Relaxed structures from a DFT study of these cases:
- SnCl4 adsorbed on Ge(100)-(2×1), with one H on each dimer atom
- the reaction Ge-H* + SnCl4 → Ge-Cl* + SnHCl3 on Ge(100)-(2×1), with one H on each dimer atom
- the reaction SnCl4 → SnCl3* + Cl* on Ge(100)-(2×1), with one H on each dimer atom
- the reaction Ge-H* + SnCl4 → Ge-SnCl3* + HCl on Ge(100)-(2×1), with one H on each dimer atom

They can include metastable forms and reference structures, such as a clean host or a free molecule. Learned potentials proposed many of the starting structures, and made any amorphous part.

A slab (4 Cl, 56 Ge, 24 H and 1 Sn atoms), relaxed in r2SCAN+rVV10 with the first 32 atoms held:
85
Lattice="11.3135 0 0 0 11.3135 0 0 0 30" pbc="T T F"
H 3.677 0.848 6.007
H 9.331 0.846 6
H 4.808 1.98 6.007
H 10.467 1.982 6
H 0.846 3.674 6
H 6.505 3.677 6.007
H 1.982 4.811 6
H 7.637 4.808 6.007
H 3.674 6.503 6
H 9.334 6.505 6.007
H 4.811 7.639 6
H 10.465 7.637 6.007
H 0.848 9.334 6.007
H 6.503 9.331 6
H 1.98 10.465 6.007
H 7.639 10.467 6
Ge 2.828 0 6.937
Ge 8.485 0 6.937
Ge 0 2.828 6.937
Ge 5.657 2.828 6.937
Ge 2.828 5.657 6.937
Ge 8.485 5.657 6.937
Ge 0 8.485 6.937
Ge 5.657 8.485 6.937
Ge 1.414 1.414 8.352
Ge 7.071 1.414 8.352
Ge 4.243 4.243 8.352
Ge 9.899 4.243 8.352
Ge 1.414 7.071 8.352
Ge 7.071 7.071 8.352
Ge 4.243 9.899 8.352
Ge 9.899 9.899 8.352
Ge 11.292 0.021 9.758
Ge 8.506 2.807 9.758
Ge 2.807 2.852 9.757
Ge 0.023 5.636 9.757
Ge 5.634 5.68 9.759
Ge 2.852 8.462 9.759
Ge 8.462 8.506 9.758
Ge 5.678 11.29 9.757
Ge 4.242 1.414 11.081
Ge 7.069 4.244 11.083
Ge 9.9 7.071 11.082
Ge 1.416 9.898 11.083
Ge 9.899 1.414 11.25
Ge 1.421 4.249 11.252
Ge 4.242 7.071 11.259
Ge 7.064 9.893 11.253
Ge 5.654 2.83 12.443
Ge 8.483 5.66 12.443
Ge 0.002 8.482 12.444
Ge 2.832 11.311 12.444
Ge 0.005 2.833 12.7
Ge 2.832 5.66 12.725
Ge 5.653 8.482 12.726
Ge 8.48 11.308 12.701
Ge 1.497 1.339 13.988
Ge 6.988 1.488 13.988
Ge 4.326 4.157 14.013
Ge 9.826 4.326 13.988
Ge 7.157 6.987 14.013
Ge 1.329 7.155 14.014
Ge 9.974 9.817 13.988
Ge 4.158 9.985 14.015
Ge 7.978 3.336 15.241
Ge 6.219 5.095 15.248
Ge 0.507 10.806 15.242
Ge 5.129 0.538 15.261
Ge 3.356 2.291 15.261
Ge 10.776 6.185 15.261
Ge 9.023 7.957 15.261
Ge 2.266 9.047 15.251
H 5.513 0.184 16.707
H 2.971 2.645 16.706
H 8.352 2.964 16.686
H 5.892 5.421 16.718
H 11.13 5.8 16.706
H 8.67 8.342 16.706
H 2.593 8.72 16.72
H 0.134 11.179 16.687
Cl 2.879 5.701 17.279
Cl 5.615 8.437 17.277
Sn 4.257 7.061 18.528
Cl 5.586 5.733 19.853
Cl 2.945 8.375 19.882

A slab (4 Cl, 56 Ge, 24 H and 1 Sn atoms), relaxed in r2SCAN+rVV10 with the first 32 atoms held:
85
Lattice="11.3135 0 0 0 11.3135 0 0 0 30" pbc="T T F"
H 3.677 0.848 6.007
H 9.331 0.846 6
H 4.808 1.98 6.007
H 10.467 1.982 6
H 0.846 3.674 6
H 6.505 3.677 6.007
H 1.982 4.811 6
H 7.637 4.808 6.007
H 3.674 6.503 6
H 9.334 6.505 6.007
H 4.811 7.639 6
H 10.465 7.637 6.007
H 0.848 9.334 6.007
H 6.503 9.331 6
H 1.98 10.465 6.007
H 7.639 10.467 6
Ge 2.828 0 6.937
Ge 8.485 0 6.937
Ge 0 2.828 6.937
Ge 5.657 2.828 6.937
Ge 2.828 5.657 6.937
Ge 8.485 5.657 6.937
Ge 0 8.485 6.937
Ge 5.657 8.485 6.937
Ge 1.414 1.414 8.352
Ge 7.071 1.414 8.352
Ge 4.243 4.243 8.352
Ge 9.899 4.243 8.352
Ge 1.414 7.071 8.352
Ge 7.071 7.071 8.352
Ge 4.243 9.899 8.352
Ge 9.899 9.899 8.352
Ge 11.29 0.021 9.759
Ge 8.507 2.803 9.757
Ge 2.807 2.852 9.758
Ge 0.022 5.637 9.757
Ge 5.634 5.678 9.759
Ge 2.848 8.463 9.758
Ge 8.464 8.509 9.759
Ge 5.682 11.291 9.756
Ge 4.248 1.416 11.08
Ge 7.07 4.237 11.081
Ge 9.901 7.074 11.084
Ge 1.41 9.897 11.086
Ge 9.896 1.41 11.256
Ge 1.413 4.245 11.251
Ge 4.24 7.072 11.252
Ge 7.074 9.903 11.256
Ge 2.834 -0.001 12.433
Ge 8.486 5.652 12.434
Ge 5.659 2.826 12.451
Ge 11.308 8.488 12.457
Ge 8.483 0.001 12.729
Ge 11.31 2.831 12.705
Ge 2.826 5.658 12.714
Ge 5.657 8.488 12.705
Ge 1.503 1.338 13.979
Ge 6.988 1.5 14.022
Ge 4.322 4.162 14.001
Ge 9.815 4.325 13.997
Ge 7.152 6.985 13.98
Ge 1.33 7.153 14.009
Ge 9.974 9.814 14.027
Ge 4.163 9.984 13.995
Ge 0.554 10.786 15.235
Ge 5.113 0.533 15.266
Ge 3.351 2.301 15.257
Ge 7.951 3.377 15.265
Ge 6.184 5.136 15.252
Ge 10.78 6.181 15.264
Ge 9.004 7.932 15.259
Ge 2.31 9.015 15.26
H 5.461 0.151 16.713
H 2.96 2.673 16.697
H 8.333 3.033 16.713
H 5.81 5.525 16.693
H 11.153 5.795 16.706
H 8.576 8.262 16.696
H 2.691 8.652 16.705
H 0.224 11.222 16.677
Cl 8.492 11.3 17.349
Cl 11.128 8.718 18.451
Sn 9.974 10.638 18.986
Cl 0.114 1.035 19.474
Cl 8.732 10.179 20.866

A slab (4 Cl, 56 Ge, 24 H and 1 Sn atoms), relaxed in r2SCAN+rVV10 with the first 32 atoms held:
85
Lattice="11.3135 0 0 0 11.3135 0 0 0 30" pbc="T T F"
H 3.677 0.848 6.007
H 9.331 0.846 6
H 4.808 1.98 6.007
H 10.467 1.982 6
H 0.846 3.674 6
H 6.505 3.677 6.007
H 1.982 4.811 6
H 7.637 4.808 6.007
H 3.674 6.503 6
H 9.334 6.505 6.007
H 4.811 7.639 6
H 10.465 7.637 6.007
H 0.848 9.334 6.007
H 6.503 9.331 6
H 1.98 10.465 6.007
H 7.639 10.467 6
Ge 2.828 0 6.937
Ge 8.485 0 6.937
Ge 0 2.828 6.937
Ge 5.657 2.828 6.937
Ge 2.828 5.657 6.937
Ge 8.485 5.657 6.937
Ge 0 8.485 6.937
Ge 5.657 8.485 6.937
Ge 1.414 1.414 8.352
Ge 7.071 1.414 8.352
Ge 4.243 4.243 8.352
Ge 9.899 4.243 8.352
Ge 1.414 7.071 8.352
Ge 7.071 7.071 8.352
Ge 4.243 9.899 8.352
Ge 9.899 9.899 8.352
Ge 11.29 0.021 9.759
Ge 8.507 2.802 9.757
Ge 2.807 2.852 9.758
Ge 0.022 5.638 9.758
Ge 5.634 5.678 9.758
Ge 2.847 8.463 9.758
Ge 8.464 8.509 9.759
Ge 5.683 11.291 9.757
Ge 4.249 1.416 11.079
Ge 7.069 4.236 11.08
Ge 9.902 7.076 11.087
Ge 1.409 9.896 11.087
Ge 9.895 1.409 11.256
Ge 1.413 4.246 11.251
Ge 4.24 7.072 11.251
Ge 7.076 9.903 11.257
Ge 2.835 -0.001 12.432
Ge 8.487 5.651 12.432
Ge 5.659 2.826 12.451
Ge 11.308 8.49 12.463
Ge 8.485 0 12.734
Ge 11.31 2.829 12.704
Ge 2.825 5.66 12.714
Ge 5.657 8.489 12.704
Ge 1.502 1.336 13.977
Ge 6.986 1.499 14.024
Ge 4.322 4.163 14
Ge 9.815 4.322 13.994
Ge 7.149 6.983 13.978
Ge 1.331 7.154 14.012
Ge 9.981 9.819 14.039
Ge 4.164 9.984 13.994
Ge 5.109 0.534 15.266
Ge 3.349 2.302 15.253
Ge 7.95 3.377 15.265
Ge 6.183 5.136 15.253
Ge 10.781 6.174 15.263
Ge 9.005 7.926 15.254
Ge 2.312 9.017 15.262
Ge 0.56 10.794 15.255
H 5.451 0.153 16.715
H 2.959 2.675 16.693
H 8.332 3.034 16.714
H 5.811 5.526 16.694
H 11.149 5.784 16.704
H 8.561 8.242 16.695
H 2.702 8.65 16.703
H 0.243 11.236 16.695
Cl 8.509 11.295 17.241
Cl 11.156 8.642 18.334
Sn 9.568 10.188 18.963
Cl 7.958 9.091 20.179
Cl 10.611 0.456 20.262

A slab (4 Cl, 56 Ge, 24 H and 1 Sn atoms), relaxed in r2SCAN+rVV10 with the first 32 atoms held:
85
Lattice="11.3135 0 0 0 11.3135 0 0 0 30" pbc="T T F"
H 3.677 0.848 6.007
H 9.331 0.846 6
H 4.808 1.98 6.007
H 10.467 1.982 6
H 0.846 3.674 6
H 6.505 3.677 6.007
H 1.982 4.811 6
H 7.637 4.808 6.007
H 3.674 6.503 6
H 9.334 6.505 6.007
H 4.811 7.639 6
H 10.465 7.637 6.007
H 0.848 9.334 6.007
H 6.503 9.331 6
H 1.98 10.465 6.007
H 7.639 10.467 6
Ge 2.828 0 6.937
Ge 8.485 0 6.937
Ge 0 2.828 6.937
Ge 5.657 2.828 6.937
Ge 2.828 5.657 6.937
Ge 8.485 5.657 6.937
Ge 0 8.485 6.937
Ge 5.657 8.485 6.937
Ge 1.414 1.414 8.352
Ge 7.071 1.414 8.352
Ge 4.243 4.243 8.352
Ge 9.899 4.243 8.352
Ge 1.414 7.071 8.352
Ge 7.071 7.071 8.352
Ge 4.243 9.899 8.352
Ge 9.899 9.899 8.352
Ge 11.29 0.023 9.759
Ge 2.806 2.85 9.757
Ge 8.508 2.805 9.759
Ge 0.021 5.634 9.757
Ge 5.636 5.678 9.758
Ge 2.849 8.464 9.758
Ge 8.464 8.508 9.758
Ge 5.68 11.292 9.757
Ge 4.243 1.414 11.082
Ge 7.072 4.241 11.084
Ge 9.899 7.071 11.082
Ge 1.413 9.901 11.084
Ge 9.899 1.414 11.259
Ge 1.408 4.236 11.252
Ge 4.242 7.071 11.25
Ge 7.077 9.905 11.253
Ge 2.827 0.003 12.444
Ge 5.659 2.825 12.444
Ge 8.488 5.655 12.444
Ge 11.31 8.487 12.444
Ge 8.489 0.003 12.725
Ge 11.311 2.824 12.725
Ge 2.823 5.652 12.701
Ge 5.661 8.49 12.701
Ge 1.5 1.33 14.015
Ge 6.985 1.497 14.014
Ge 4.316 4.159 13.988
Ge 9.816 4.329 14.014
Ge 7.154 6.997 13.988
Ge 1.332 7.145 13.988
Ge 9.984 9.813 14.015
Ge 4.168 9.982 13.989
Ge 7.923 3.391 15.248
Ge 6.163 5.15 15.242
Ge 2.32 8.992 15.242
Ge 5.119 0.528 15.262
Ge 3.366 2.3 15.262
Ge 10.785 6.194 15.262
Ge 9.013 7.947 15.262
Ge 0.562 10.752 15.251
H 5.474 0.145 16.707
H 3.013 2.686 16.707
H 8.25 3.063 16.718
H 5.788 5.524 16.686
H 11.17 5.839 16.706
H 8.628 8.301 16.707
H 2.692 8.621 16.688
H 0.235 11.078 16.719
Cl 8.533 0.047 17.282
Cl 11.267 2.782 17.278
Sn 9.865 1.451 18.531
Cl 8.527 2.792 19.832
Cl 11.165 0.152 19.912

A slab (4 Cl, 56 Ge, 24 H and 1 Sn atoms), relaxed in r2SCAN+rVV10 with the first 32 atoms held:
85
Lattice="11.3135 0 0 0 11.3135 0 0 0 30" pbc="T T F"
H 3.677 0.848 6.007
H 9.331 0.846 6
H 4.808 1.98 6.007
H 10.467 1.982 6
H 0.846 3.674 6
H 6.505 3.677 6.007
H 1.982 4.811 6
H 7.637 4.808 6.007
H 3.674 6.503 6
H 9.334 6.505 6.007
H 4.811 7.639 6
H 10.465 7.637 6.007
H 0.848 9.334 6.007
H 6.503 9.331 6
H 1.98 10.465 6.007
H 7.639 10.467 6
Ge 2.828 0 6.937
Ge 8.485 0 6.937
Ge 0 2.828 6.937
Ge 5.657 2.828 6.937
Ge 2.828 5.657 6.937
Ge 8.485 5.657 6.937
Ge 0 8.485 6.937
Ge 5.657 8.485 6.937
Ge 1.414 1.414 8.352
Ge 7.071 1.414 8.352
Ge 4.243 4.243 8.352
Ge 9.899 4.243 8.352
Ge 1.414 7.071 8.352
Ge 7.071 7.071 8.352
Ge 4.243 9.899 8.352
Ge 9.899 9.899 8.352
Ge 11.291 0.022 9.759
Ge 8.507 2.807 9.758
Ge 2.806 2.851 9.757
Ge 0.023 5.634 9.757
Ge 5.635 5.679 9.759
Ge 2.851 8.463 9.758
Ge 8.463 8.507 9.758
Ge 5.679 11.291 9.757
Ge 4.241 1.412 11.08
Ge 7.07 4.243 11.085
Ge 9.901 7.072 11.08
Ge 1.415 9.899 11.082
Ge 9.898 1.415 11.254
Ge 1.414 4.243 11.253
Ge 4.242 7.071 11.255
Ge 7.071 9.899 11.253
Ge 5.655 2.824 12.442
Ge 8.488 5.659 12.442
Ge 0.001 8.485 12.443
Ge 2.829 11.312 12.443
Ge 8.484 -0.001 12.713
Ge 0.001 2.829 12.713
Ge 2.826 5.657 12.714
Ge 5.656 8.487 12.714
Ge 1.497 1.33 13.998
Ge 6.985 1.495 14.002
Ge 4.319 4.154 13.998
Ge 9.819 4.329 14.001
Ge 7.159 6.994 13.998
Ge 1.33 7.154 14.004
Ge 9.983 9.816 13.999
Ge 4.159 9.984 14.004
Ge 6.194 5.119 15.235
Ge 5.123 0.533 15.267
Ge 3.354 2.296 15.265
Ge 7.962 3.352 15.256
Ge 10.78 6.19 15.267
Ge 9.017 7.96 15.265
Ge 2.296 9.017 15.263
Ge 0.531 10.782 15.259
H 5.501 0.147 16.708
H 2.957 2.676 16.7
H 8.355 2.961 16.688
H 5.784 5.528 16.663
H 11.166 5.811 16.707
H 8.638 8.356 16.7
H 2.675 8.638 16.705
H 0.152 11.162 16.701
Cl 5.673 2.937 18.469
Cl 8.373 5.649 18.475
Cl 4.772 6.53 19.266
Sn 6.398 4.912 19.406
Cl 6.806 4.503 21.632

A slab (4 Cl, 56 Ge, 24 H and 1 Sn atoms), relaxed in r2SCAN+rVV10 with the first 32 atoms held:
85
Lattice="11.3135 0 0 0 11.3135 0 0 0 30" pbc="T T F"
H 3.677 0.848 6.007
H 9.331 0.846 6
H 4.808 1.98 6.007
H 10.467 1.982 6
H 0.846 3.674 6
H 6.505 3.677 6.007
H 1.982 4.811 6
H 7.637 4.808 6.007
H 3.674 6.503 6
H 9.334 6.505 6.007
H 4.811 7.639 6
H 10.465 7.637 6.007
H 0.848 9.334 6.007
H 6.503 9.331 6
H 1.98 10.465 6.007
H 7.639 10.467 6
Ge 2.828 0 6.937
Ge 8.485 0 6.937
Ge 0 2.828 6.937
Ge 5.657 2.828 6.937
Ge 2.828 5.657 6.937
Ge 8.485 5.657 6.937
Ge 0 8.485 6.937
Ge 5.657 8.485 6.937
Ge 1.414 1.414 8.352
Ge 7.071 1.414 8.352
Ge 4.243 4.243 8.352
Ge 9.899 4.243 8.352
Ge 1.414 7.071 8.352
Ge 7.071 7.071 8.352
Ge 4.243 9.899 8.352
Ge 9.899 9.899 8.352
Ge 5.668 0.004 9.753
Ge 11.296 0.017 9.759
Ge 2.826 2.844 9.753
Ge 8.513 2.8 9.763
Ge 11.309 5.646 9.753
Ge 5.627 5.687 9.763
Ge 2.853 8.461 9.764
Ge 8.47 8.488 9.754
Ge 4.265 1.443 11.13
Ge 7.07 4.244 11.079
Ge 9.871 7.048 11.13
Ge 1.417 9.897 11.091
Ge 1.409 4.244 11.189
Ge 7.07 9.904 11.189
Ge 9.907 1.407 11.259
Ge 4.242 7.072 11.274
Ge 2.84 0.002 12.453
Ge 5.705 2.868 12.514
Ge 8.445 5.609 12.514
Ge 11.311 8.474 12.452
Ge 0.048 2.835 12.671
Ge 2.777 5.634 12.678
Ge 5.679 8.536 12.678
Ge 8.478 11.265 12.671
Ge 1.504 1.332 14.001
Ge 6.999 1.418 13.993
Ge 4.238 4.139 14.005
Ge 9.896 4.315 13.993
Ge 1.328 7.148 14.01
Ge 7.175 7.076 14.004
Ge 9.982 9.809 14.001
Ge 4.166 9.986 14.01
H 4.265 7.049 15.018
Ge 5.363 5.951 15.181
Ge 5.131 0.517 15.299
Ge 3.355 2.271 15.306
Ge 8.608 2.706 15.287
Ge 10.797 6.183 15.299
Ge 9.042 7.959 15.305
Ge 2.294 9.02 15.26
Ge 0.528 10.785 15.253
H 9.562 1.753 16.03
H 5.527 0.145 16.733
H 2.975 2.676 16.736
H 11.169 5.788 16.732
H 8.637 8.339 16.735
H 2.657 8.657 16.702
H 0.141 11.172 16.688
Cl 7.571 3.742 16.915
Sn 5.069 6.245 17.753
Cl 2.765 5.886 18.086
Cl 5.423 8.549 18.088
Cl 6.064 5.25 19.597

A molecule (3 Cl, 1 H and 1 Sn atoms), relaxed in r2SCAN+rVV10:
5
pbc="F F F"
H 0.121 -0.006 -1.864
Sn 0.011 -0.001 -0.171
Cl 1.848 1.005 0.797
Cl -0.125 -2.141 0.681
Cl -1.856 1.143 0.557

A slab (3 Cl, 56 Ge, 23 H and 1 Sn atoms), relaxed in r2SCAN+rVV10 with the first 32 atoms held:
83
Lattice="11.3135 0 0 0 11.3135 0 0 0 30" pbc="T T F"
H 3.677 0.849 6.007
H 9.331 0.846 6
H 4.808 1.98 6.007
H 10.467 1.982 6
H 0.846 3.674 6
H 6.505 3.677 6.007
H 1.982 4.811 6
H 7.637 4.808 6.007
H 3.674 6.503 6
H 9.334 6.505 6.007
H 4.811 7.639 6
H 10.465 7.637 6.007
H 0.849 9.334 6.007
H 6.503 9.331 6
H 1.98 10.465 6.007
H 7.639 10.467 6
Ge 2.828 0 6.937
Ge 8.485 0 6.937
Ge 0 2.828 6.937
Ge 5.657 2.828 6.937
Ge 2.828 5.657 6.937
Ge 8.485 5.657 6.937
Ge 0 8.485 6.937
Ge 5.657 8.485 6.937
Ge 1.414 1.414 8.352
Ge 7.071 1.414 8.352
Ge 4.243 4.243 8.352
Ge 9.899 4.243 8.352
Ge 1.414 7.071 8.352
Ge 7.071 7.071 8.352
Ge 4.243 9.899 8.352
Ge 9.899 9.899 8.352
Ge 11.291 0.022 9.754
Ge 8.507 2.805 9.76
Ge 2.805 2.852 9.758
Ge 0.02 5.636 9.761
Ge 5.635 5.679 9.754
Ge 2.852 8.463 9.76
Ge 8.465 8.505 9.759
Ge 5.68 11.29 9.759
Ge 4.242 1.415 11.082
Ge 7.076 4.252 11.081
Ge 9.898 7.072 11.091
Ge 1.405 9.895 11.081
Ge 9.902 1.409 11.253
Ge 1.414 4.243 11.256
Ge 4.247 7.068 11.253
Ge 7.073 9.897 11.255
Ge 2.818 0.003 12.437
Ge 5.653 2.839 12.435
Ge 8.481 5.662 12.455
Ge 11.308 8.489 12.455
Ge 11.31 2.827 12.714
Ge 2.829 5.66 12.714
Ge 5.672 8.47 12.716
Ge 8.5 11.297 12.716
Ge 1.482 1.319 14.006
Ge 7.023 1.521 13.972
Ge 4.337 4.174 14.004
Ge 9.816 4.323 14.001
Ge 7.162 6.989 14.032
Ge 1.333 7.154 14.001
Ge 9.98 9.807 14.032
Ge 4.135 9.946 13.974
Ge 5.097 0.56 15.141
Ge 3.33 2.327 15.259
Ge 7.956 3.369 15.275
Ge 6.19 5.129 15.283
Ge 10.795 6.175 15.259
Ge 9.034 7.935 15.292
Ge 2.287 9.013 15.277
Ge 0.526 10.779 15.284
H 3.009 2.649 16.726
H 8.33 2.973 16.709
H 5.8 5.487 16.723
H 11.184 5.786 16.694
H 8.691 8.279 16.741
H 2.683 8.638 16.71
H 0.167 11.168 16.724
Sn 6.017 10.967 17.415
Cl 5.742 8.628 17.506
Cl 8.359 11.228 17.484
Cl 5.263 0.437 19.476

A slab (4 Cl, 56 Ge, 24 H and 1 Sn atoms), relaxed in r2SCAN+rVV10 with the first 32 atoms held:
85
Lattice="11.3135 0 0 0 11.3135 0 0 0 30" pbc="T T F"
H 3.677 0.848 6.007
H 9.331 0.846 6
H 4.808 1.98 6.007
H 10.467 1.982 6
H 0.846 3.674 6
H 6.505 3.677 6.007
H 1.982 4.811 6
H 7.637 4.808 6.007
H 3.674 6.503 6
H 9.334 6.505 6.007
H 4.811 7.639 6
H 10.465 7.637 6.007
H 0.848 9.334 6.007
H 6.503 9.331 6
H 1.98 10.465 6.007
H 7.639 10.467 6
Ge 2.828 0 6.937
Ge 8.485 0 6.937
Ge 0 2.828 6.937
Ge 5.657 2.828 6.937
Ge 2.828 5.657 6.937
Ge 8.485 5.657 6.937
Ge 0 8.485 6.937
Ge 5.657 8.485 6.937
Ge 1.414 1.414 8.352
Ge 7.071 1.414 8.352
Ge 4.243 4.243 8.352
Ge 9.899 4.243 8.352
Ge 1.414 7.071 8.352
Ge 7.071 7.071 8.352
Ge 4.243 9.899 8.352
Ge 9.899 9.899 8.352
Ge 5.645 5.651 9.749
Ge 11.303 0.018 9.762
Ge 8.49 2.812 9.759
Ge 2.8 2.857 9.763
Ge 0.024 5.632 9.76
Ge 2.836 8.494 9.751
Ge 8.468 8.507 9.759
Ge 5.685 11.288 9.761
Ge 4.243 1.416 11.08
Ge 7.048 4.213 11.129
Ge 9.906 7.072 11.084
Ge 1.433 9.932 11.134
Ge 9.893 1.414 11.221
Ge 4.237 7.067 11.167
Ge 1.407 4.24 11.27
Ge 7.082 9.902 11.258
Ge 8.492 5.645 12.439
Ge 2.878 0.042 12.515
Ge 5.615 2.784 12.516
Ge 0.005 8.491 12.455
Ge 5.656 8.422 12.63
Ge 8.51 0.016 12.712
Ge 11.281 2.805 12.706
Ge 2.837 5.716 12.658
Ge 4.17 9.861 13.946
Ge 1.452 1.321 14.045
Ge 4.33 4.264 13.971
Ge 9.802 4.318 14.01
Ge 7.164 6.993 13.969
Ge 1.329 7.15 14.006
Ge 9.998 9.826 14.015
Ge 7.022 1.498 14.051
Ge 2.607 3.114 15.248
Ge 9.013 7.957 15.248
Ge 7.94 3.392 15.316
H 1.496 4.196 15.307
Ge 6.19 5.176 15.275
Ge 10.772 6.185 15.261
Ge 2.317 8.982 15.29
Ge 0.551 10.749 15.318
Ge 5.758 11.109 15.284
H 6.781 10.158 15.933
H 5.779 5.613 16.683
H 11.139 5.817 16.703
H 8.609 8.327 16.684
H 2.73 8.597 16.714
H 8.329 3.022 16.752
H 0.173 11.13 16.754
Cl 4.56 0.424 17.017
Sn 3.15 3.278 17.8
Cl 2.386 5.454 18.298
Cl 5.332 3.396 18.625
Cl 1.983 1.85 19.224

A slab (4 Cl, 56 Ge, 24 H and 1 Sn atoms), relaxed in r2SCAN+rVV10 with the first 32 atoms held:
85
Lattice="11.3135 0 0 0 11.3135 0 0 0 30" pbc="T T F"
H 3.677 0.848 6.007
H 9.331 0.846 6
H 4.808 1.98 6.007
H 10.467 1.982 6
H 0.846 3.674 6
H 6.505 3.677 6.007
H 1.982 4.811 6
H 7.637 4.808 6.007
H 3.674 6.503 6
H 9.334 6.505 6.007
H 4.811 7.639 6
H 10.465 7.637 6.007
H 0.848 9.334 6.007
H 6.503 9.331 6
H 1.98 10.465 6.007
H 7.639 10.467 6
Ge 2.828 0 6.937
Ge 8.485 0 6.937
Ge 0 2.828 6.937
Ge 5.657 2.828 6.937
Ge 2.828 5.657 6.937
Ge 8.485 5.657 6.937
Ge 0 8.485 6.937
Ge 5.657 8.485 6.937
Ge 1.414 1.414 8.352
Ge 7.071 1.414 8.352
Ge 4.243 4.243 8.352
Ge 9.899 4.243 8.352
Ge 1.414 7.071 8.352
Ge 7.071 7.071 8.352
Ge 4.243 9.899 8.352
Ge 9.899 9.899 8.352
Ge 11.311 0.015 9.754
Ge 8.481 2.817 9.753
Ge 2.799 2.858 9.763
Ge 0.025 5.632 9.764
Ge 5.642 5.66 9.754
Ge 2.839 8.489 9.753
Ge 8.468 8.502 9.76
Ge 5.685 11.285 9.763
Ge 4.241 1.415 11.079
Ge 7.042 4.22 11.13
Ge 9.902 7.068 11.091
Ge 1.437 9.928 11.131
Ge 9.895 1.416 11.189
Ge 4.241 7.076 11.189
Ge 1.413 4.243 11.274
Ge 7.079 9.891 11.259
Ge 2.876 0.04 12.514
Ge 5.616 2.78 12.514
Ge 8.483 5.645 12.452
Ge 0.011 8.487 12.453
Ge 8.534 0.007 12.671
Ge 11.262 2.806 12.678
Ge 2.851 5.708 12.678
Ge 5.65 8.437 12.671
Ge 1.41 1.311 14.005
Ge 7.068 1.485 13.992
Ge 4.346 4.247 14.005
Ge 9.813 4.319 14.01
Ge 7.153 6.981 14.001
Ge 1.338 7.157 14.011
Ge 9.99 9.817 14.001
Ge 4.17 9.902 13.993
H 1.436 4.221 15.017
Ge 2.534 3.123 15.181
Ge 7.968 3.354 15.298
Ge 6.213 5.13 15.306
Ge 10.778 6.192 15.26
Ge 9.013 7.957 15.251
Ge 2.302 9.002 15.3
Ge 0.527 10.756 15.305
Ge 5.78 11.19 15.286
H 6.732 10.236 16.033
H 8.339 2.959 16.731
H 5.808 5.51 16.736
H 11.14 5.83 16.702
H 8.626 8.344 16.687
H 2.697 8.631 16.733
H 0.146 11.161 16.735
Cl 4.745 0.914 16.915
Sn 2.238 3.417 17.753
Cl 11.248 3.056 18.084
Cl 2.59 5.721 18.089
Cl 3.232 2.426 19.599
